Relaxed structures from a DFT study of Hf on Ir's site at the 1/2⟨110⟩ 60° dislocation in Ir (Fm-3m)

They can include metastable forms and reference structures, such as a clean host or a free molecule. Learned potentials proposed many of the starting structures, and made any amorphous part.

The defect in the dipole's cell (HfIr629), relaxed in PBEsol with the first 417 atoms held:
630
Lattice="41.2196 0 -0.6772 1.2199 26.5685 0.7014 0 0 8.1259" pbc="T T T"
Ir 34.02 0.874 -0.262
Ir 29.19 1.041 -0.292
Ir 24.336 1.26 -0.314
Ir 38.848 0.854 -0.192
Ir 35.643 3.057 -0.193
Ir 30.854 3.17 -0.224
Ir 26.027 3.374 -0.24
Ir 32.51 5.323 -0.163
Ir 27.737 5.492 -0.171
Ir 22.82 5.698 -0.175
Ir 40.429 3.069 -0.131
Ir 37.247 5.254 -0.142
Ir 24.94 7.872 -0.109
Ir 20.484 8.04 -0.073
Ir 26.536 10.019 -0.053
Ir 16.011 7.983 0.024
Ir 21.998 10.23 -0.01
Ir 23.564 12.403 0.025
Ir 17.475 10.246 0.074
Ir 19.005 12.484 0.07
Ir 15.953 14.682 0.139
Ir 20.551 14.695 0.09
Ir 22.118 16.889 0.12
Ir 12.946 10.178 0.213
Ir 14.444 12.432 0.158
Ir 11.351 14.57 0.23
Ir 23.715 19.074 0.159
Ir 25.382 21.24 0.206
Ir 11.497 7.925 0.259
Ir 9.859 12.287 0.304
Ir 27.056 23.379 0.269
Ir 28.732 25.497 0.338
Ir 23.893 25.694 0.313
Ir 8.376 9.992 0.387
Ir 5.27 12.09 0.448
Ir 6.76 14.384 0.36
Ir 2.274 7.549 0.544
Ir 6.922 7.704 0.468
Ir 3.773 9.811 0.503
Ir 2.463 0.949 0.604
Ir 3.997 3.19 0.607
Ir 0.762 5.301 0.563
Ir 5.506 5.436 0.586
Ir 7.292 1.122 0.678
Ir 8.803 3.365 0.669
Ir 10.305 5.602 0.677
Ir 12.145 1.304 0.775
Ir 17.028 1.386 0.948
Ir 13.699 3.519 0.879
Ir 21.9 1.357 1.022
Ir 18.641 3.585 1.041
Ir 36.431 0.846 1.119
Ir 31.609 0.943 1.074
Ir 26.766 1.15 1.052
Ir 33.252 3.097 1.143
Ir 28.447 3.265 1.122
Ir 23.597 3.489 1.104
Ir 15.245 5.711 1.092
Ir 38.034 3.048 1.187
Ir 34.88 5.274 1.2
Ir 39.614 5.263 1.228
Ir 30.131 5.398 1.186
Ir 25.317 5.599 1.183
Ir 20.22 5.746 1.175
Ir 27.206 7.746 1.238
Ir 18.258 8.008 1.315
Ir 22.705 7.995 1.259
Ir 24.265 10.141 1.319
Ir 2.131 25.277 1.271
Ir 19.733 10.259 1.379
Ir 21.284 12.469 1.398
Ir 22.851 14.649 1.43
Ir 5.482 23.209 1.39
Ir 6.988 25.452 1.382
Ir 13.752 7.978 1.495
Ir 15.216 10.219 1.49
Ir 16.726 12.467 1.462
Ir 13.652 14.636 1.533
Ir 18.251 14.704 1.465
Ir 24.428 16.827 1.468
Ir 15.171 16.891 1.512
Ir 19.802 16.921 1.481
Ir 12.038 19.034 1.535
Ir 16.707 19.131 1.51
Ir 21.382 19.122 1.511
Ir 8.789 21.141 1.481
Ir 13.537 21.285 1.504
Ir 18.272 21.353 1.531
Ir 10.291 23.387 1.456
Ir 15.081 23.522 1.514
Ir 11.82 25.629 1.454
Ir 12.154 12.372 1.579
Ir 9.054 14.484 1.645
Ir 10.546 16.768 1.584
Ir 7.398 18.868 1.626
Ir 23.007 21.306 1.554
Ir 24.653 23.467 1.613
Ir 19.867 23.557 1.579
Ir 16.652 25.742 1.564
Ir 21.483 25.749 1.647
Ir 9.222 7.81 1.74
Ir 10.664 10.097 1.656
Ir 7.565 12.187 1.735
Ir 5.95 16.577 1.71
Ir 26.309 25.604 1.682
Ir 6.079 9.893 1.807
Ir 0.049 0.886 1.904
Ir 1.602 3.119 1.934
Ir 3.131 5.362 1.928
Ir 4.603 7.618 1.871
Ir 4.875 1.031 1.997
Ir 6.399 3.274 1.99
Ir 7.892 5.521 1.958
Ir 9.719 1.218 2.072
Ir 11.224 3.461 2.081
Ir 14.583 1.353 2.225
Ir 19.468 1.397 2.347
Ir 16.165 3.555 2.34
Ir 12.782 5.647 2.277
Ir 34.02 0.874 2.447
Ir 29.19 1.041 2.416
Ir 24.336 1.26 2.395
Ir 21.138 3.581 2.435
Ir 38.848 0.854 2.517
Ir 35.643 3.057 2.515
Ir 30.854 3.17 2.485
Ir 26.027 3.374 2.469
Ir 32.51 5.323 2.546
Ir 27.737 5.492 2.538
Ir 17.706 5.741 2.507
Ir 22.82 5.698 2.534
Ir 40.429 3.069 2.577
Ir 37.247 5.254 2.567
Ir 24.94 7.872 2.6
Ir 20.484 8.04 2.636
Ir 16.011 7.983 2.732
Ir 26.536 10.019 2.656
Ir 21.998 10.23 2.698
Ir 23.564 12.403 2.733
Ir 4.559 25.355 2.693
Ir 17.475 10.246 2.783
Ir 19.005 12.484 2.778
Ir 15.953 14.682 2.848
Ir 20.551 14.695 2.799
Ir 17.486 16.921 2.847
Ir 22.118 16.889 2.828
Ir 6.395 21.055 2.807
Ir 11.166 21.22 2.848
Ir 7.888 23.301 2.78
Ir 12.688 23.464 2.837
Ir 9.407 25.544 2.772
Ir 12.946 10.178 2.922
Ir 14.444 12.432 2.867
Ir 11.351 14.57 2.938
Ir 12.857 16.839 2.896
Ir 9.711 18.96 2.923
Ir 14.371 19.093 2.871
Ir 19.045 19.142 2.863
Ir 23.715 19.074 2.867
Ir 25.382 21.24 2.915
Ir 15.905 21.333 2.87
Ir 20.639 21.343 2.898
Ir 17.475 23.554 2.904
Ir 14.233 25.7 2.857
Ir 11.497 7.925 2.968
Ir 9.859 12.287 3.013
Ir 8.244 16.68 2.993
Ir 27.056 23.379 2.977
Ir 22.258 23.529 2.953
Ir 28.732 25.497 3.046
Ir 23.893 25.694 3.022
Ir 19.07 25.762 2.969
Ir 8.376 9.992 3.096
Ir 6.76 14.384 3.069
Ir 6.922 7.704 3.177
Ir 3.773 9.811 3.212
Ir 5.27 12.09 3.156
Ir 2.463 0.949 3.312
Ir 3.997 3.19 3.316
Ir 0.762 5.301 3.272
Ir 5.506 5.436 3.295
Ir 2.274 7.549 3.253
Ir 7.292 1.122 3.386
Ir 8.803 3.365 3.377
Ir 10.305 5.602 3.386
Ir 12.145 1.304 3.484
Ir 13.699 3.519 3.587
Ir 17.028 1.386 3.657
Ir 21.9 1.357 3.731
Ir 18.641 3.585 3.749
Ir 36.431 0.846 3.828
Ir 31.609 0.943 3.783
Ir 26.766 1.15 3.761
Ir 28.447 3.265 3.831
Ir 23.597 3.489 3.813
Ir 15.245 5.711 3.801
Ir 38.034 3.048 3.895
Ir 33.252 3.097 3.852
Ir 34.88 5.274 3.908
Ir 39.614 5.263 3.937
Ir 30.131 5.398 3.894
Ir 25.317 5.599 3.892
Ir 20.22 5.746 3.883
Ir 27.206 7.746 3.947
Ir 18.258 8.008 4.023
Ir 22.705 7.995 3.968
Ir 24.265 10.141 4.028
Ir 2.131 25.277 3.98
Ir 19.733 10.259 4.088
Ir 21.284 12.469 4.106
Ir 22.851 14.649 4.139
Ir 5.482 23.209 4.098
Ir 6.988 25.452 4.091
Ir 13.752 7.978 4.203
Ir 15.216 10.219 4.199
Ir 16.726 12.467 4.17
Ir 13.652 14.636 4.241
Ir 18.251 14.704 4.174
Ir 24.428 16.827 4.177
Ir 15.171 16.891 4.221
Ir 19.802 16.921 4.19
Ir 12.038 19.034 4.244
Ir 16.707 19.132 4.218
Ir 21.382 19.122 4.219
Ir 8.789 21.141 4.19
Ir 13.537 21.285 4.213
Ir 18.272 21.353 4.239
Ir 10.291 23.387 4.164
Ir 15.081 23.522 4.222
Ir 11.82 25.629 4.163
Ir 12.154 12.372 4.288
Ir 10.546 16.768 4.292
Ir 7.398 18.868 4.335
Ir 23.007 21.306 4.263
Ir 24.653 23.467 4.322
Ir 19.867 23.557 4.287
Ir 16.652 25.742 4.273
Ir 9.222 7.81 4.449
Ir 10.664 10.097 4.365
Ir 7.565 12.187 4.444
Ir 9.054 14.484 4.353
Ir 5.95 16.577 4.419
Ir 26.309 25.604 4.39
Ir 21.483 25.749 4.355
Ir 6.079 9.893 4.516
Ir 0.049 0.886 4.613
Ir 1.602 3.119 4.642
Ir 3.131 5.362 4.637
Ir 4.603 7.618 4.579
Ir 4.875 1.031 4.705
Ir 6.399 3.274 4.699
Ir 7.892 5.521 4.667
Ir 9.719 1.218 4.78
Ir 11.224 3.461 4.79
Ir 14.583 1.353 4.933
Ir 16.165 3.555 5.048
Ir 12.782 5.647 4.985
Ir 29.19 1.041 5.125
Ir 24.336 1.26 5.103
Ir 19.468 1.397 5.056
Ir 21.138 3.581 5.144
Ir 34.02 0.874 5.156
Ir 38.848 0.854 5.226
Ir 35.643 3.057 5.224
Ir 30.854 3.17 5.194
Ir 26.027 3.374 5.178
Ir 27.737 5.492 5.246
Ir 17.706 5.741 5.216
Ir 22.82 5.698 5.243
Ir 40.429 3.069 5.286
Ir 32.51 5.323 5.254
Ir 37.247 5.254 5.275
Ir 24.94 7.872 5.308
Ir 20.484 8.04 5.344
Ir 16.011 7.983 5.441
Ir 26.536 10.019 5.365
Ir 21.998 10.23 5.407
Ir 23.564 12.403 5.442
Ir 4.559 25.355 5.402
Ir 17.475 10.246 5.492
Ir 19.005 12.484 5.487
Ir 20.551 14.695 5.508
Ir 22.118 16.889 5.537
Ir 6.395 21.055 5.516
Ir 7.888 23.301 5.489
Ir 12.688 23.464 5.546
Ir 9.407 25.544 5.481
Ir 12.946 10.178 5.63
Ir 14.444 12.432 5.576
Ir 11.351 14.57 5.647
Ir 15.953 14.682 5.556
Ir 12.857 16.839 5.605
Ir 17.486 16.921 5.556
Ir 9.711 18.96 5.631
Ir 14.371 19.093 5.58
Ir 19.045 19.142 5.572
Ir 23.715 19.074 5.576
Ir 11.166 21.22 5.557
Ir 25.382 21.24 5.623
Ir 15.905 21.333 5.579
Ir 20.639 21.343 5.607
Ir 17.475 23.554 5.613
Ir 14.233 25.7 5.565
Ir 11.497 7.925 5.676
Ir 9.859 12.287 5.722
Ir 8.244 16.68 5.702
Ir 27.056 23.379 5.686
Ir 22.258 23.529 5.662
Ir 23.893 25.694 5.73
Ir 19.07 25.762 5.678
Ir 8.376 9.992 5.804
Ir 6.76 14.384 5.778
Ir 28.732 25.497 5.755
Ir 6.922 7.704 5.885
Ir 3.773 9.811 5.921
Ir 5.27 12.09 5.865
Ir 2.463 0.949 6.021
Ir 3.997 3.19 6.024
Ir 0.762 5.301 5.981
Ir 5.506 5.436 6.003
Ir 2.274 7.549 5.961
Ir 7.292 1.122 6.095
Ir 8.803 3.365 6.086
Ir 10.305 5.602 6.094
Ir 12.145 1.304 6.192
Ir 13.699 3.519 6.296
Ir 17.028 1.386 6.366
Ir 21.9 1.357 6.439
Ir 36.431 0.846 6.537
Ir 31.609 0.943 6.492
Ir 26.766 1.15 6.47
Ir 28.447 3.265 6.539
Ir 23.597 3.489 6.521
Ir 18.641 3.585 6.458
Ir 15.245 5.711 6.509
Ir 38.034 3.048 6.604
Ir 33.252 3.097 6.561
Ir 34.88 5.274 6.617
Ir 39.614 5.263 6.645
Ir 30.131 5.398 6.603
Ir 25.317 5.599 6.6
Ir 20.22 5.746 6.592
Ir 27.206 7.746 6.655
Ir 18.258 8.008 6.732
Ir 22.705 7.995 6.677
Ir 24.265 10.141 6.737
Ir 2.131 25.277 6.689
Ir 19.733 10.259 6.796
Ir 21.284 12.469 6.815
Ir 22.851 14.649 6.848
Ir 5.482 23.209 6.807
Ir 6.988 25.452 6.799
Ir 13.752 7.978 6.912
Ir 15.216 10.219 6.908
Ir 16.726 12.467 6.879
Ir 18.251 14.704 6.882
Ir 24.428 16.827 6.886
Ir 15.171 16.891 6.929
Ir 19.802 16.921 6.899
Ir 16.707 19.132 6.927
Ir 21.382 19.122 6.928
Ir 8.789 21.141 6.899
Ir 13.537 21.285 6.922
Ir 18.272 21.353 6.948
Ir 10.291 23.387 6.873
Ir 15.081 23.522 6.931
Ir 11.82 25.629 6.871
Ir 12.154 12.372 6.997
Ir 13.652 14.636 6.95
Ir 10.546 16.768 7.001
Ir 7.398 18.868 7.043
Ir 12.038 19.034 6.952
Ir 23.007 21.306 6.971
Ir 24.653 23.467 7.03
Ir 19.867 23.557 6.996
Ir 16.652 25.742 6.982
Ir 10.664 10.097 7.074
Ir 9.054 14.484 7.062
Ir 5.95 16.577 7.128
Ir 26.309 25.604 7.099
Ir 21.483 25.749 7.064
Ir 9.222 7.81 7.158
Ir 6.079 9.893 7.224
Ir 7.565 12.187 7.153
Ir 0.049 0.886 7.322
Ir 3.131 5.362 7.346
Ir 4.603 7.618 7.288
Ir 4.875 1.031 7.414
Ir 1.602 3.119 7.351
Ir 6.399 3.274 7.407
Ir 7.892 5.521 7.376
Ir 9.719 1.218 7.489
Ir 11.224 3.461 7.498
Ir 14.583 1.353 7.642
Ir 12.782 5.647 7.694
Ir 19.468 1.397 7.765
Ir 16.165 3.555 7.757
Ir 21.138 3.581 7.852
Ir 17.706 5.741 7.925
Ir 4.559 25.355 8.11
Ir 6.395 21.055 8.225
Ir 7.888 23.301 8.198
Ir 9.407 25.544 8.19
Ir 12.857 16.839 8.313
Ir 17.486 16.921 8.265
Ir 9.711 18.96 8.34
Ir 14.371 19.093 8.289
Ir 19.045 19.142 8.28
Ir 11.166 21.22 8.266
Ir 15.905 21.333 8.287
Ir 20.639 21.343 8.316
Ir 12.688 23.464 8.254
Ir 17.475 23.554 8.321
Ir 14.233 25.7 8.274
Ir 8.244 16.68 8.411
Ir 22.258 23.529 8.371
Ir 19.07 25.762 8.387
Ir 34.148 7.499 -0.119
Ir 38.822 7.466 -0.115
Ir 29.502 7.641 -0.119
Ir 35.734 9.697 -0.085
Ir 40.366 9.703 -0.111
Ir 31.114 9.808 -0.073
Ir 37.291 11.904 -0.065
Ir 38.818 14.143 -0.053
Ir 40.346 16.381 -0.076
Ir 41.806 18.628 -0.053
Ir 32.68 11.958 -0.034
Ir 28.115 12.178 -0.007
Ir 34.253 14.138 0.001
Ir 29.704 14.345 0.036
Hf 35.819 16.387 0.03
Ir 25.144 14.57 0.064
Ir 31.273 16.501 0.083
Ir 26.722 16.738 0.108
Ir 32.842 18.635 0.142
Ir 37.332 18.632 0.101
Ir 28.332 18.901 0.158
Ir 35.25 20.886 0.22
Ir 30.182 21.045 0.211
Ir 40.242 20.885 0.267
Ir 36.843 23.029 0.343
Ir 31.901 23.153 0.287
Ir 3.666 16.477 0.446
Ir 38.47 25.219 0.428
Ir 33.596 25.281 0.365
Ir 2.171 14.211 0.516
Ir 41.783 23.074 0.463
Ir 0.67 11.953 0.553
Ir 36.483 7.469 1.238
Ir 41.159 7.496 1.235
Ir 31.818 7.555 1.234
Ir 33.421 9.731 1.277
Ir 38.052 9.678 1.256
Ir 28.817 9.901 1.289
Ir 34.991 11.924 1.309
Ir 39.588 11.918 1.265
Ir 30.396 12.069 1.335
Ir 36.545 14.115 1.337
Ir 41.101 14.163 1.256
Ir 38.102 16.365 1.347
Ir 3.972 20.986 1.341
Ir 25.839 12.298 1.363
Ir 31.979 14.233 1.375
Ir 27.427 14.462 1.405
Ir 33.529 16.405 1.425
Ir 39.557 18.622 1.407
Ir 29.001 16.627 1.45
Ir 35.051 18.61 1.489
Ir 30.603 18.778 1.508
Ir 26.031 19 1.513
Ir 32.661 20.933 1.568
Ir 37.781 20.871 1.593
Ir 27.772 21.152 1.565
Ir 29.474 23.272 1.631
Ir 39.325 23.046 1.74
Ir 34.346 23.054 1.658
Ir 36.029 25.223 1.744
Ir 31.163 25.383 1.703
Ir 4.466 14.287 1.794
Ir 40.913 25.244 1.845
Ir 1.461 9.747 1.895
Ir 2.972 12.011 1.86
Ir 1.392 16.411 1.883
Ir 2.841 18.655 1.853
Ir 1.483 20.938 2.421
Ir 34.148 7.497 2.59
Ir 38.822 7.468 2.595
Ir 29.502 7.639 2.59
Ir 35.733 9.688 2.623
Ir 40.368 9.702 2.597
Ir 31.113 9.808 2.636
Ir 40.364 16.38 2.643
Ir 37.297 11.88 2.653
Ir 32.692 11.981 2.675
Ir 28.114 12.178 2.702
Ir 38.82 14.136 2.661
Ir 34.265 14.163 2.709
Ir 29.702 14.341 2.744
Ir 35.818 16.359 2.732
Ir 41.811 18.634 2.658
Ir 3.048 23.116 2.665
Ir 25.143 14.569 2.772
Ir 31.255 16.508 2.806
Ir 26.722 16.739 2.819
Ir 37.295 18.585 2.792
Ir 32.836 18.64 2.859
Ir 28.328 18.901 2.866
Ir 35.269 20.907 2.941
Ir 30.183 21.046 2.92
Ir 40.24 20.882 2.979
Ir 31.901 23.153 2.996
Ir 5.107 18.754 3.08
Ir 36.855 23.041 3.053
Ir 38.471 25.222 3.136
Ir 33.596 25.282 3.074
Ir 2.174 14.209 3.224
Ir 3.665 16.476 3.156
Ir 41.78 23.073 3.172
Ir 0.671 11.951 3.26
Ir 36.484 7.465 3.947
Ir 41.16 7.497 3.943
Ir 31.818 7.556 3.943
Ir 33.42 9.735 3.984
Ir 38.051 9.683 3.967
Ir 28.817 9.903 3.998
Ir 34.993 11.927 4.017
Ir 39.595 11.915 3.973
Ir 30.399 12.07 4.042
Ir 36.541 14.133 4.046
Ir 41.106 14.153 3.962
Ir 38.079 16.362 4.05
Ir 3.972 20.985 4.05
Ir 25.839 12.298 4.071
Ir 31.982 14.238 4.084
Ir 27.424 14.463 4.114
Ir 33.551 16.404 4.121
Ir 39.544 18.616 4.11
Ir 29.005 16.626 4.162
Ir 35.068 18.591 4.185
Ir 30.597 18.784 4.217
Ir 26.031 19.002 4.223
Ir 32.677 20.941 4.277
Ir 37.774 20.864 4.293
Ir 27.772 21.152 4.273
Ir 29.473 23.272 4.34
Ir 39.323 23.047 4.448
Ir 34.354 23.058 4.367
Ir 31.161 25.384 4.412
Ir 4.466 14.285 4.503
Ir 36.03 25.226 4.453
Ir 1.462 9.747 4.604
Ir 2.972 12.01 4.569
Ir 1.387 16.41 4.595
Ir 2.845 18.652 4.561
Ir 40.911 25.243 4.554
Ir 1.481 20.937 5.128
Ir 34.148 7.497 5.299
Ir 38.822 7.469 5.3
Ir 29.501 7.639 5.297
Ir 35.733 9.689 5.332
Ir 40.368 9.701 5.307
Ir 31.113 9.807 5.344
Ir 37.299 11.879 5.339
Ir 40.364 16.377 5.324
Ir 32.692 11.982 5.386
Ir 28.114 12.178 5.41
Ir 38.823 14.136 5.36
Ir 34.263 14.166 5.425
Ir 41.806 18.634 5.366
Ir 3.048 23.115 5.374
Ir 29.7 14.341 5.453
Ir 25.143 14.569 5.482
Ir 35.817 16.362 5.45
Ir 31.256 16.505 5.49
Ir 26.722 16.738 5.524
Ir 32.839 18.636 5.547
Ir 37.291 18.593 5.526
Ir 28.328 18.902 5.577
Ir 35.272 20.911 5.629
Ir 30.184 21.046 5.628
Ir 40.241 20.886 5.686
Ir 31.902 23.153 5.704
Ir 5.107 18.754 5.789
Ir 36.851 23.045 5.758
Ir 38.469 25.221 5.846
Ir 33.596 25.281 5.782
Ir 2.173 14.21 5.934
Ir 3.666 16.476 5.861
Ir 41.783 23.074 5.881
Ir 0.671 11.951 5.972
Ir 36.483 7.468 6.656
Ir 41.159 7.496 6.652
Ir 31.818 7.555 6.651
Ir 33.421 9.732 6.691
Ir 38.052 9.678 6.679
Ir 28.817 9.901 6.706
Ir 34.992 11.925 6.725
Ir 39.588 11.917 6.683
Ir 30.395 12.069 6.75
Ir 36.548 14.111 6.74
Ir 41.101 14.163 6.672
Ir 38.098 16.365 6.743
Ir 25.839 12.298 6.78
Ir 31.978 14.232 6.793
Ir 27.426 14.462 6.823
Ir 33.528 16.402 6.827
Ir 39.552 18.621 6.813
Ir 3.973 20.985 6.759
Ir 29.001 16.628 6.872
Ir 35.049 18.624 6.897
Ir 30.605 18.778 6.923
Ir 26.031 19 6.932
Ir 32.661 20.932 6.983
Ir 37.777 20.882 6.988
Ir 27.772 21.152 6.982
Ir 29.474 23.273 7.049
Ir 34.347 23.055 7.078
Ir 31.162 25.384 7.121
Ir 4.466 14.287 7.212
Ir 39.325 23.049 7.158
Ir 36.029 25.223 7.163
Ir 1.461 9.747 7.312
Ir 2.972 12.011 7.278
Ir 1.391 16.412 7.305
Ir 2.841 18.653 7.269
Ir 40.913 25.244 7.263
Ir 1.482 20.936 7.838
Ir 3.048 23.115 8.082
Ir 5.106 18.754 8.497
